Relaxed structures from a DFT study of an adatom of Cu on free-standing monolayer InSe

They can include metastable forms and reference structures, such as a clean host or a free molecule. Learned potentials proposed many of the starting structures, and made any amorphous part.

A slab (CuIn72Se72, charge -1), relaxed in HSE06:
145
Lattice="24.2335 0 0 -12.1167 20.9868 0 0 0 21" pbc="T T F"
Se 9.843 19.674 7.573
Se 0.007 2.378 7.811
Se -10.055 19.803 7.811
Se 8.08 2.328 7.927
Se 12.115 2.333 7.905
Se 16.149 2.333 7.883
Se 20.197 2.308 7.898
Se -2.016 5.841 7.91
Se 6.056 5.833 7.927
Se 10.097 5.829 7.911
Se 14.138 5.832 7.899
Se 18.181 5.826 7.896
Se 2.028 5.855 7.87
Se -4.042 9.328 7.901
Se -0.005 9.326 7.914
Se 4.036 9.319 7.918
Se 8.078 9.325 7.905
Se 12.12 9.327 7.899
Se 16.157 9.328 7.902
Se -6.059 12.822 7.901
Se -2.026 12.821 7.903
Se 2.007 12.816 7.903
Se 6.038 12.804 7.887
Se 10.095 12.818 7.883
Se 14.136 12.832 7.896
Se -8.066 16.32 7.91
Se -4.042 16.319 7.914
Se -0.014 16.317 7.903
Se 4.009 16.306 7.882
Se 8.04 16.278 7.894
Se 12.098 16.336 7.898
Se -6.032 19.815 7.87
Se -2.028 19.823 7.918
Se 1.991 19.814 7.887
Se 6.001 19.811 7.894
Se 4.043 2.334 7.975
In 11.826 20.819 8.938
In 16.121 0.001 9.143
In -1.979 3.471 9.119
In 14.142 3.497 9.149
In 18.185 3.481 9.137
In 16.165 6.991 9.15
In 10.099 10.498 9.149
In 14.138 10.503 9.15
In 4.031 13.983 9.148
In 8.062 13.96 9.143
In 12.107 14.007 9.137
In -10.101 17.537 9.119
In 2.008 17.486 9.148
In 6.031 17.473 9.135
In 10.048 17.524 9.111
In 8.084 20.926 9.111
In 12.108 -0.002 9.158
In 1.979 3.483 9.181
In 6.066 3.502 9.189
In 10.098 3.495 9.166
In -4.032 6.992 9.156
In 0.025 6.979 9.156
In 4.013 6.98 9.171
In 8.076 6.998 9.166
In 12.12 6.997 9.155
In -6.055 10.495 9.156
In -2.023 10.49 9.159
In 2.015 10.487 9.162
In 6.053 10.487 9.158
In -8.077 13.999 9.156
In -4.044 13.989 9.159
In -0.008 13.986 9.157
In -6.06 17.519 9.156
In -2.028 17.488 9.162
In -8.111 20.958 9.18
In -4.066 20.972 9.171
In 1.259 0.727 11.061
In 16.152 0.001 11.935
In -1.981 3.456 11.923
In 14.153 3.497 11.948
In 18.191 3.482 11.933
In 16.17 6.992 11.949
In 10.105 10.508 11.948
In 14.141 10.507 11.949
In 4.04 13.993 11.949
In 8.077 13.987 11.935
In 12.111 14.013 11.933
In -10.115 17.543 11.924
In 2.022 17.489 11.949
In 6.056 17.487 11.93
In 10.107 17.6 11.934
In 8.179 20.939 11.934
In 12.13 -0.001 11.955
In 6.101 3.522 11.981
In 10.115 3.499 11.963
In 2.063 3.601 12
In -4.025 6.987 11.952
In 0.019 6.991 11.963
In 4.033 7.01 11.976
In 8.088 7.01 11.963
In 12.126 7.001 11.953
In -6.054 10.496 11.955
In -2.024 10.493 11.956
In 2.018 10.496 11.961
In 6.065 10.505 11.955
In -8.078 14.008 11.952
In -4.041 13.988 11.956
In -0.003 13.989 11.956
In -6.053 17.507 11.963
In -2.018 17.487 11.961
In -7.967 20.974 11.999
In -4.03 20.974 11.976
Se 8.085 16.318 13.144
Se 6.058 19.829 13.144
Se 0.012 2.339 13.229
Se 8.112 2.329 13.227
Se 12.138 2.333 13.21
Se 16.167 2.331 13.198
Se 20.209 2.307 13.157
Se 4.088 2.36 13.216
Se -2.01 5.811 13.185
Se 10.11 5.837 13.212
Se 14.146 5.831 13.202
Se 18.183 5.816 13.196
Se 6.073 5.861 13.227
Se -4.04 9.323 13.21
Se -0.006 9.336 13.21
Se 8.09 9.345 13.21
Se 12.123 9.335 13.202
Se 16.156 9.327 13.201
Se 4.049 9.352 13.216
Se -6.063 12.826 13.21
Se -2.021 12.824 13.212
Se 2.02 12.831 13.208
Se 6.058 12.832 13.207
Se 10.102 12.835 13.198
Se 14.129 12.838 13.197
Se -8.089 16.34 13.185
Se -4.034 16.314 13.209
Se 0.005 16.32 13.208
Se 4.037 16.322 13.199
Se 12.103 16.347 13.157
Se -10.084 19.827 13.229
Se -1.994 19.817 13.216
Se 2.026 19.817 13.207
Cu 11.945 20.886 13.192
Se 2.031 5.921 13.311
Se -5.975 19.786 13.311
Se 9.931 19.724 13.427

A slab (CuIn72Se72, charge -1), relaxed in HSE06:
145
Lattice="24.2335 0 0 -12.1167 20.9868 0 0 0 21" pbc="T T F"
Se 12.238 16.255 7.302
Se 6.006 12.76 7.448
Se 7.962 16.243 7.361
Se 6.062 5.796 7.523
Se 10.125 5.791 7.526
Se -0.024 9.312 7.534
Se 4.008 9.279 7.482
Se 8.082 9.282 7.467
Se 12.144 9.285 7.494
Se 16.174 9.305 7.533
Se -6.055 12.824 7.526
Se -2.035 12.825 7.54
Se 1.989 12.813 7.502
Se 10.104 12.793 7.454
Se 14.157 12.795 7.486
Se -8.071 16.345 7.534
Se 4.031 16.317 7.545
Se 4.026 2.325 7.581
Se 8.098 2.318 7.56
Se 12.17 2.312 7.589
Se 1.996 5.789 7.554
Se 14.172 5.783 7.568
Se -4.042 9.304 7.573
Se -4.043 16.34 7.552
Se -0.001 16.332 7.552
Se -6.063 19.837 7.573
Se -1.988 19.827 7.577
Se 2.083 19.823 7.612
Se 16.234 2.308 7.679
Se -2.023 5.78 7.684
Se 18.206 5.777 7.675
Se 10.134 19.741 7.67
Se 6.162 19.812 7.704
Se -10.162 19.882 7.692
Se -0.057 2.273 7.826
Se 20.242 2.286 7.776
In 10.123 17.216 8.622
In 6.046 10.443 8.711
In 10.105 10.467 8.71
In 4.031 13.964 8.743
In 8.044 13.954 8.665
In 12.124 14.012 8.689
In 6.065 3.479 8.806
In 10.129 3.475 8.808
In 0.017 6.998 8.831
In 4.032 6.964 8.766
In 8.093 6.969 8.752
In 12.14 6.97 8.78
In 16.162 6.993 8.828
In -2.026 10.494 8.803
In 2.015 10.48 8.751
In 14.142 10.483 8.76
In 18.17 10.497 8.797
In -4.051 14 8.791
In -0.007 13.989 8.783
In 16.144 13.996 8.758
In 6.097 17.424 8.831
In -6.069 17.498 8.812
In -2.018 17.488 8.813
In 2.034 17.47 8.823
In 14.087 17.464 8.761
In -4.025 20.978 8.82
In 0.045 20.969 8.845
In 4.04 0.006 8.86
In 2.029 3.491 8.882
In 14.184 3.472 8.868
In -4.028 7.002 8.898
In 4.119 20.945 8.909
In 18.23 3.462 8.988
In 22.192 3.502 9.069
In 8.188 20.935 9.09
In 12.027 20.896 9.083
In 9.772 17.352 11.383
In 6.048 10.432 11.506
In 2.029 10.506 11.55
In 10.108 10.467 11.505
In 4.02 13.935 11.543
In 8.019 13.865 11.463
In 12.041 14.105 11.494
In 6.082 3.493 11.606
In 10.132 3.48 11.606
In 4.06 6.998 11.564
In 8.103 6.978 11.55
In 12.136 6.981 11.579
In 0.054 7.082 11.623
In 16.125 7.067 11.617
In -6.087 10.542 11.597
In -2.027 10.53 11.603
In 14.1 10.55 11.557
In -4.07 14.017 11.589
In -0.013 13.998 11.583
In 16.107 14.029 11.556
In 6.026 17.33 11.647
In -6.106 17.508 11.61
In -2.038 17.489 11.612
In 2.015 17.463 11.621
In 14.017 17.526 11.566
In -4.015 20.979 11.62
In 0.059 20.964 11.644
In 4.058 0.024 11.652
In 14.188 3.471 11.668
In 2.072 3.576 11.668
In -4.035 7.067 11.694
In 8.528 19.864 11.676
In 4.18 20.928 11.703
In 18.208 3.531 11.79
In 24.175 0.072 11.918
In -2.046 3.647 11.872
Se 10.088 12.798 12.724
Se 11.92 16.435 12.749
Se 6.086 5.842 12.824
Se 10.112 5.826 12.832
Se 4.041 9.323 12.805
Se 8.089 9.316 12.775
Se 12.11 9.326 12.804
Se 16.108 9.411 12.849
Se 6.02 12.723 12.776
Se 2.001 12.814 12.822
Se -6.107 12.878 12.834
Se -2.044 12.863 12.844
Se 14.054 12.898 12.774
Se -8.164 16.352 12.81
Se 8.106 2.331 12.861
Se 12.137 2.318 12.888
Se 4.083 2.359 12.906
Se 14.139 5.837 12.873
Se 2.068 5.916 12.895
Se 18.119 5.962 12.905
Se -4.063 9.428 12.885
Se 0.021 9.416 12.856
Se 7.985 16.05 12.867
Se 3.97 16.212 12.872
Se -4.076 16.338 12.854
Se -0.026 16.313 12.86
Se 6.136 19.637 12.934
Se -10.039 19.81 12.906
Se -6.032 19.826 12.884
Se -1.993 19.815 12.873
Se 2.073 19.786 12.892
Se 16.178 2.29 12.96
Se 0.087 2.5 12.991
Se -1.944 6.059 12.965
Cu 21.135 1.024 13.474
Se 20.165 3.047 13.45
Se 10.332 20.214 13.698

A slab (CuIn72Se72, charge -2, net moment 1 μB), relaxed in r2SCAN+rVV10:
145
Lattice="24.0428 0 0 -12.0214 20.8217 0 0 0 21" pbc="T T F"
Se 9.77 19.528 7.563
Se 0.005 2.333 7.842
Se -10.003 19.668 7.843
Se 8.018 2.314 7.945
Se 12.021 2.322 7.92
Se 16.021 2.323 7.892
Se 20.038 2.3 7.902
Se -1.995 5.799 7.926
Se 2.012 5.799 7.887
Se 6.009 5.795 7.944
Se 10.017 5.788 7.931
Se 14.027 5.793 7.914
Se 18.04 5.788 7.906
Se 4.005 9.245 7.938
Se -4.008 9.26 7.914
Se -0.002 9.255 7.93
Se 8.017 9.257 7.919
Se 12.026 9.259 7.913
Se 16.033 9.262 7.915
Se -6.011 12.729 7.914
Se -2.008 12.727 7.917
Se 1.993 12.72 7.917
Se 5.992 12.706 7.899
Se 10.018 12.722 7.892
Se 14.027 12.737 7.907
Se -8.001 16.203 7.926
Se -4.011 16.2 7.931
Se -0.013 16.196 7.917
Se 3.977 16.183 7.889
Se 7.977 16.152 7.899
Se 12.006 16.212 7.902
Se -5.992 19.669 7.884
Se -2.017 19.676 7.938
Se 1.974 19.666 7.899
Se 5.95 19.663 7.899
Se 4.016 2.324 8.002
In 11.702 20.644 9.003
In 9.972 17.398 9.126
In 8.026 20.768 9.126
In 12.013 0.007 9.197
In 15.993 0.011 9.175
In -1.965 3.445 9.153
In 1.96 3.453 9.23
In 6.025 3.484 9.231
In 10.021 3.472 9.207
In 14.032 3.476 9.186
In 18.042 3.461 9.168
In -3.998 6.942 9.191
In 0.031 6.926 9.196
In 3.978 6.922 9.212
In 8.013 6.95 9.206
In 12.026 6.948 9.194
In 16.04 6.943 9.185
In -6.006 10.419 9.191
In -2.006 10.413 9.194
In 2.001 10.41 9.2
In 6.008 10.408 9.196
In 10.022 10.422 9.185
In 14.029 10.427 9.185
In -8.013 13.896 9.191
In -4.011 13.885 9.194
In -0.006 13.883 9.193
In 4.001 13.88 9.182
In 8.001 13.854 9.174
In 12.013 13.903 9.168
In 5.984 17.341 9.161
In -10.025 17.406 9.153
In -6.012 17.393 9.197
In -2.01 17.357 9.201
In 1.995 17.355 9.182
In -8.049 20.798 9.224
In -4.041 20.814 9.214
In 1.259 0.733 11.083
In -1.957 3.431 11.945
In -10.034 17.42 11.945
In 6.015 17.359 11.944
In 10.044 17.479 11.937
In 8.133 20.79 11.936
In 12.042 0.007 11.983
In 16.033 0.01 11.955
In 6.057 3.503 12.011
In 10.038 3.476 11.994
In 14.045 3.477 11.974
In 18.051 3.462 11.953
In 2.041 3.6 12.036
In -3.99 6.938 11.975
In 0.026 6.946 11.992
In 16.045 6.945 11.973
In 4.002 6.96 12.008
In 8.025 6.963 11.993
In 12.033 6.952 11.981
In -6.004 10.42 11.979
In -2.005 10.419 11.981
In 2.006 10.422 11.987
In 6.023 10.433 11.981
In 10.029 10.433 11.973
In 14.032 10.431 11.973
In -8.012 13.905 11.975
In -4.006 13.884 11.981
In 0.001 13.888 11.981
In 4.014 13.893 11.972
In 8.021 13.888 11.954
In 12.019 13.91 11.953
In -5.999 17.38 11.993
In -1.998 17.356 11.988
In 2.013 17.36 11.972
In -7.889 20.803 12.03
In -3.999 20.816 12.009
Se 16.046 2.319 13.243
Se 20.056 2.295 13.196
Se -1.989 5.768 13.227
Se 18.044 5.776 13.242
Se 16.032 9.261 13.248
Se 10.026 12.745 13.243
Se 14.02 12.747 13.241
Se -8.027 16.222 13.227
Se 4.016 16.205 13.243
Se 8.038 16.209 13.174
Se 12.011 16.23 13.196
Se 6.031 19.686 13.174
Cu 11.896 20.746 13.163
Se 0.015 2.319 13.285
Se 4.053 2.347 13.255
Se 8.05 2.317 13.282
Se 12.048 2.322 13.261
Se 6.027 5.823 13.281
Se 10.032 5.798 13.262
Se 14.038 5.793 13.251
Se -4.005 9.256 13.256
Se -0.004 9.273 13.258
Se 4.022 9.288 13.263
Se 8.03 9.281 13.26
Se 12.031 9.269 13.25
Se -6.014 12.733 13.256
Se -2.002 12.732 13.259
Se 2.01 12.741 13.255
Se 6.019 12.745 13.252
Se -3.999 16.191 13.259
Se 0.012 16.2 13.255
Se -10.006 19.682 13.286
Se -1.972 19.67 13.264
Se 2.021 19.67 13.253
Se 2.016 5.896 13.379
Se -5.917 19.63 13.378
Se 9.9 19.603 13.437

A slab (CuIn72Se72, charge -2, net moment 1 μB), relaxed in r2SCAN+rVV10:
145
Lattice="24.0428 0 0 -12.0214 20.8217 0 0 0 21" pbc="T T F"
Se -9.889 19.564 7.135
Se 7.907 16.165 7.183
Se 12.08 16.166 7.225
Se 10.019 12.728 7.34
Se 14.06 12.68 7.329
Se -7.971 16.156 7.344
Se 8.002 2.313 7.401
Se 12.03 2.312 7.421
Se -0.038 2.352 7.376
Se 18.058 5.728 7.449
Se 5.997 5.769 7.406
Se 10.012 5.774 7.393
Se 14.032 5.767 7.413
Se -3.983 9.211 7.424
Se 0.004 9.214 7.433
Se 3.999 9.231 7.404
Se 8.004 9.241 7.376
Se 12.022 9.237 7.36
Se 16.056 9.212 7.386
Se -5.971 12.688 7.366
Se -1.979 12.697 7.408
Se 2.006 12.708 7.395
Se 5.996 12.701 7.364
Se -3.966 16.175 7.371
Se 0.025 16.195 7.41
Se 4.005 16.215 7.403
Se -5.974 19.656 7.363
Se -1.979 19.664 7.401
Se 2.041 19.675 7.43
Se 3.96 2.314 7.452
Se 16.057 2.31 7.455
Se 1.988 5.734 7.516
Se 9.989 19.554 7.493
Se -2.004 5.702 7.554
Se 6.128 19.729 7.623
Se 20.092 2.191 7.73
In -11.886 20.74 8.526
In 10.017 10.431 8.621
In 14.037 10.395 8.627
In -7.997 13.856 8.616
In 4.021 13.889 8.649
In 12.052 13.923 8.564
In 8.009 13.957 8.578
In -5.996 17.332 8.623
In 14.007 17.343 8.566
In -8.061 20.744 8.602
In 5.985 3.453 8.687
In 10.008 3.463 8.675
In 14.042 3.458 8.705
In 4.007 6.93 8.706
In 8.003 6.937 8.664
In 12.019 6.941 8.659
In 16.05 6.911 8.686
In 20.032 6.912 8.743
In -5.994 10.39 8.663
In -1.991 10.388 8.698
In 2.007 10.4 8.684
In 6.007 10.415 8.659
In -3.993 13.867 8.656
In 0.019 13.877 8.676
In 9.98 17.1 8.737
In -1.988 17.345 8.669
In 6.076 17.312 8.673
In 2.028 17.357 8.7
In -4.004 20.809 8.666
In 0.022 20.813 8.69
In 16.059 0.002 8.754
In 1.921 3.386 8.776
In 18.045 3.438 8.793
In -0.009 6.922 8.766
In -1.922 3.389 8.901
In 8.216 20.676 9.062
In 11.683 20.238 11.225
In 7.997 6.95 11.45
In 12.003 6.958 11.442
In -6.013 10.425 11.447
In 14.023 10.419 11.409
In 6.036 10.472 11.442
In 10.012 10.45 11.402
In -3.999 13.884 11.442
In 4.043 13.909 11.433
In 12.037 13.934 11.351
In 16.032 13.871 11.399
In 8.093 14.072 11.368
In -5.998 17.343 11.406
In 14.027 17.339 11.378
In -8.125 20.758 11.391
In -4.044 20.813 11.448
In 15.995 0.022 11.527
In 5.969 3.456 11.469
In 9.991 3.47 11.459
In 14.014 3.475 11.49
In -0.008 6.952 11.546
In 4.011 6.958 11.484
In 16.019 6.952 11.47
In 20.003 6.972 11.522
In -1.992 10.414 11.485
In 2.02 10.426 11.471
In 0.026 13.89 11.46
In -1.989 17.351 11.453
In 2.041 17.367 11.485
In 6.098 17.38 11.468
In -0.021 20.817 11.473
In 1.884 3.363 11.585
In 17.999 3.505 11.565
In 10.289 17.729 11.557
In -1.946 3.464 11.702
In 8.163 20.752 11.908
Se 10.031 12.771 12.629
Se 3.996 2.24 12.717
Se 7.993 2.307 12.73
Se 11.989 2.319 12.74
Se 2.031 5.786 12.748
Se 6.014 5.778 12.744
Se 10.005 5.793 12.721
Se 13.995 5.809 12.735
Se 4.043 9.295 12.735
Se 8.027 9.275 12.703
Se 12.008 9.28 12.691
Se 16.015 9.277 12.716
Se -6.008 12.737 12.709
Se -1.99 12.744 12.729
Se 2.039 12.746 12.727
Se 14.026 12.719 12.661
Se 6.095 12.807 12.661
Se 12.126 16.13 12.737
Se -7.985 16.176 12.658
Se -3.996 16.195 12.711
Se 0.016 16.2 12.734
Se 4.052 16.2 12.724
Se 8.177 16.34 12.69
Se -10.095 19.625 12.66
Se -6.055 19.652 12.677
Se -2.036 19.663 12.731
Se 15.976 2.337 12.82
Se 17.988 5.844 12.811
Se -2.048 5.891 12.826
Se -4.021 9.308 12.762
Se 0.022 9.297 12.777
Se 5.888 19.64 12.815
Se 1.951 19.669 12.779
Se 19.973 2.419 12.885
Cu 22.941 0.711 13.304
Se -0.004 2.716 13.305
Se 9.566 19.797 13.866

A slab (CuIn72Se72, charge -2, net moment 1 μB), relaxed in r2SCAN+rVV10:
145
Lattice="24.0428 0 0 -12.0214 20.8217 0 0 0 21" pbc="T T F"
Se -2.002 5.919 7.279
Se 19.917 2.246 7.367
Se 7.962 2.314 7.549
Se 11.964 2.308 7.491
Se 15.946 2.294 7.454
Se 9.991 5.798 7.526
Se 13.992 5.801 7.474
Se 18.013 5.794 7.458
Se -4.026 9.285 7.48
Se 0.022 9.252 7.527
Se 12.001 9.287 7.527
Se 16.006 9.288 7.494
Se -6.024 12.745 7.529
Se -2.007 12.73 7.524
Se -0.012 16.184 7.546
Se 1.977 19.645 7.514
Se -2.034 19.654 7.539
Se 5.998 5.775 7.573
Se 4.015 9.242 7.566
Se 8.01 9.274 7.559
Se 2.012 12.714 7.553
Se 6.025 12.746 7.577
Se 10.02 12.771 7.585
Se 14 12.768 7.559
Se -4.033 16.204 7.567
Se 4.01 16.189 7.559
Se 8.036 16.24 7.61
Se 6.006 19.66 7.555
Se -0.059 2.373 7.657
Se 2.021 5.695 7.68
Se -8.046 16.238 7.659
Se 12.029 16.261 7.653
Se -10.022 19.72 7.7
Se -6.06 19.69 7.671
Se 10.057 19.747 7.677
Se 3.915 2.303 7.811
In 21.818 3.636 8.632
In 17.986 3.449 8.69
In 13.976 3.479 8.741
In -3.979 6.933 8.704
In 16.014 6.953 8.735
In 12.003 0.001 8.782
In 16.002 0.004 8.775
In 9.982 3.476 8.791
In -0.052 6.91 8.768
In 8 6.952 8.827
In 12.008 6.959 8.779
In -2.008 10.398 8.773
In 2.005 10.398 8.832
In 6.006 10.424 8.84
In 10.012 10.441 8.829
In 14.014 10.436 8.8
In 18.024 10.415 8.781
In -4.012 13.875 8.815
In -0.004 13.867 8.815
In 4.002 13.881 8.84
In 16.025 13.879 8.841
In -2.013 17.345 8.827
In 1.994 17.346 8.815
In 8.017 0.016 8.851
In 20.01 0.057 8.856
In 6.002 3.483 8.892
In 4.01 6.937 8.871
In 8.016 13.921 8.867
In 12.02 13.926 8.878
In -6.005 17.358 8.905
In 5.997 17.368 8.852
In 10.017 17.431 8.913
In -10.031 17.418 8.965
In 0.029 0.084 9.058
In 1.863 3.437 9.093
In -8.038 20.799 9.057
In 21.798 3.25 11.376
In 13.973 3.487 11.525
In 17.916 3.469 11.477
In -3.928 6.803 11.498
In 16.017 6.955 11.52
In 8.092 0.006 11.631
In 12.026 -0.001 11.57
In 15.972 0.005 11.565
In 23.329 0.907 11.632
In 10.023 3.484 11.578
In -0.028 6.827 11.563
In 8.02 6.958 11.617
In 12.021 6.962 11.567
In 18.063 10.344 11.567
In -2.001 10.354 11.559
In 1.994 10.361 11.619
In 6.017 10.435 11.629
In 10.019 10.443 11.617
In 14.023 10.427 11.589
In -7.978 13.815 11.619
In -3.991 13.836 11.605
In -0.001 13.841 11.603
In 3.993 13.861 11.628
In -1.992 17.327 11.617
In 1.997 17.334 11.604
In 5.984 17.351 11.639
In 19.891 0.025 11.662
In 6.09 3.479 11.666
In 4.042 6.949 11.652
In 8.024 13.938 11.655
In 12.022 13.929 11.667
In -5.969 17.323 11.69
In 10.038 17.492 11.696
In -10.001 17.37 11.756
In 2.001 3.401 11.92
In -7.96 20.738 11.851
Se 12.016 2.316 12.842
Se 15.937 2.328 12.814
Se -1.983 5.539 12.775
Se 14.026 5.792 12.815
Se 18.02 5.78 12.752
Se -3.982 9.133 12.799
Se -0.025 9.166 12.836
Se 16.026 9.242 12.838
Se 8.094 2.314 12.925
Se 19.797 2.357 12.887
Se 6.05 5.804 12.935
Se 10.04 5.796 12.861
Se 2.023 5.857 12.926
Se 4.024 9.275 12.912
Se 8.026 9.273 12.894
Se 12.025 9.262 12.866
Se -5.972 12.638 12.877
Se -1.994 12.656 12.865
Se 1.991 12.681 12.89
Se 6.017 12.748 12.908
Se 10.017 12.743 12.918
Se 14.028 12.718 12.901
Se -7.96 16.091 12.912
Se -3.956 16.129 12.914
Se 0.008 16.155 12.88
Se 3.981 16.172 12.901
Se 8.017 16.255 12.922
Se -1.94 19.641 12.89
Se 1.979 19.655 12.863
Se 5.882 19.652 12.916
Se 4.168 2.311 12.999
Se 11.993 16.227 12.973
Se -5.829 19.628 12.969
Se 9.932 19.808 12.952
Cu 1.268 0.354 13.383
Se -9.524 19.32 13.431
Se 0.395 2.371 13.721

A slab (CuIn72Se72, charge -2, net moment 3 μB), relaxed in r2SCAN+rVV10:
145
Lattice="24.0428 0 0 -12.0214 20.8217 0 0 0 21" pbc="T T F"
Se -9.841 19.547 7.301
Se 9.944 19.614 7.538
Se 8.003 2.317 7.621
Se 12.025 2.315 7.643
Se -0.025 2.357 7.561
Se 5.998 5.778 7.633
Se 10.01 5.784 7.63
Se 14.023 5.78 7.645
Se 3.998 9.234 7.646
Se 12.016 9.25 7.617
Se 16.036 9.235 7.632
Se 8.005 9.251 7.629
Se -5.988 12.693 7.611
Se -1.985 12.697 7.64
Se 2.008 12.708 7.638
Se 6.003 12.713 7.62
Se 10.017 12.728 7.599
Se 14.031 12.711 7.6
Se -7.979 16.15 7.574
Se -3.971 16.17 7.599
Se 0.022 16.189 7.637
Se 4.007 16.203 7.632
Se 7.965 16.188 7.568
Se 12.017 16.204 7.587
Se -5.957 19.649 7.572
Se -1.979 19.661 7.616
Se 2.028 19.67 7.645
Se 3.965 2.325 7.661
Se 16.043 2.319 7.665
Se 1.986 5.736 7.742
Se 18.04 5.753 7.669
Se -3.992 9.219 7.654
Se 0.002 9.219 7.662
Se -2.004 5.712 7.766
Se 6.075 19.707 7.771
Se 20.076 2.26 7.855
In -11.892 20.708 8.53
In -5.992 17.331 8.847
In -9.998 17.366 8.812
In -8.027 20.76 8.796
In 5.993 3.462 8.909
In 10.007 3.468 8.904
In 14.029 3.468 8.927
In 4.008 6.928 8.94
In 8.001 6.939 8.906
In 12.013 6.944 8.905
In 16.034 6.928 8.922
In -6.001 10.392 8.906
In -1.995 10.388 8.931
In 2.002 10.397 8.925
In 6.002 10.412 8.909
In 10.013 10.426 8.887
In 14.024 10.408 8.887
In -8 13.86 8.872
In -3.996 13.866 8.892
In 0.011 13.873 8.911
In 4.014 13.886 8.901
In 8.012 13.905 8.873
In 12.025 13.902 8.863
In -1.99 17.346 8.893
In 6.022 17.336 8.931
In 9.986 17.325 8.932
In 2.02 17.355 8.923
In -3.993 20.815 8.883
In 0.014 20.816 8.909
In 16.036 0.011 8.953
In 1.932 3.39 8.998
In 18.027 3.46 8.992
In -0.01 6.929 8.99
In 20.027 6.918 8.962
In -1.928 3.395 9.086
In 8.146 20.742 9.11
In 11.876 20.356 11.259
In 12.018 13.921 11.649
In -5.994 17.34 11.634
In -9.985 17.359 11.615
In -8.077 20.778 11.589
In 7.992 -0.002 11.668
In 11.998 -0.001 11.696
In 15.978 0.022 11.73
In 5.981 3.461 11.694
In 9.994 3.471 11.692
In 14.009 3.477 11.717
In 4.003 6.941 11.721
In 7.996 6.944 11.695
In 16.013 6.95 11.711
In 12.003 6.954 11.692
In 20 6.968 11.742
In -6.017 10.422 11.693
In -1.999 10.407 11.722
In 2.009 10.414 11.714
In 6.018 10.446 11.697
In 10.011 10.439 11.674
In 14.015 10.424 11.674
In -8.011 13.878 11.657
In -4.003 13.88 11.681
In 0.014 13.883 11.699
In 4.025 13.899 11.69
In 8.06 13.985 11.658
In -1.994 17.35 11.681
In 2.027 17.358 11.713
In 6.055 17.362 11.718
In 1.873 3.344 11.815
In 17.997 3.491 11.772
In -0.013 6.945 11.772
In 10.242 17.703 11.755
In -1.935 3.458 11.891
In 8.074 20.766 11.934
Se 4.001 2.24 12.934
Se 14.021 12.738 12.931
Se 6.058 12.777 12.941
Se 10.026 12.754 12.934
Se -7.985 16.19 12.913
Se -4.001 16.196 12.945
Se 12.098 16.198 12.946
Se 8.15 16.299 12.891
Se -10.079 19.67 12.853
Se -6.048 19.657 12.894
Se 7.995 2.303 12.961
Se 11.994 2.315 12.972
Se 15.984 2.327 13.032
Se 2.015 5.758 12.975
Se 6.009 5.771 12.984
Se 10.004 5.788 12.966
Se 13.998 5.8 12.979
Se 17.996 5.817 13.03
Se -2.055 5.862 13.039
Se -4.026 9.291 12.999
Se 0.01 9.28 13.017
Se 4.024 9.271 12.983
Se 8.018 9.266 12.959
Se 12.01 9.272 12.955
Se 16.014 9.274 12.965
Se -6.013 12.737 12.957
Se -1.999 12.736 12.97
Se 2.023 12.736 12.973
Se 0.007 16.199 12.968
Se 4.03 16.196 12.982
Se -2.034 19.663 12.958
Se 1.956 19.667 12.996
Se 5.905 19.661 13.011
Se 19.995 2.352 13.055
Cu 22.963 0.642 13.336
Se -0.034 2.665 13.527
Se 9.65 19.604 13.699
